Relaxed structures from a DFT study of gaseous MoO2F; name: fluorodioxomolybdenum

They can include metastable forms and fragments. An ion may have rearranged or come apart. Learned potentials proposed many of the starting structures.

The cation of MoO2F (1 F, 1 Mo and 2 O atoms, charge +1, singlet), relaxed in ωB97X-D3(BJ):
4
pbc="F F F"
Mo -0.162 -0.012 0.408
O 0.312 -1.509 -0.034
O -1.354 0.363 -0.641
F 1.204 1.158 0.267

The anion of MoO2F (1 F, 1 Mo and 2 O atoms, charge -1, singlet), relaxed in ωB97X-D3(BJ):
4
pbc="F F F"
Mo -0.018 -0.018 -0.006
O 0.299 -1.695 0.127
O -1.572 0.409 -0.582
F 1.291 1.305 0.461
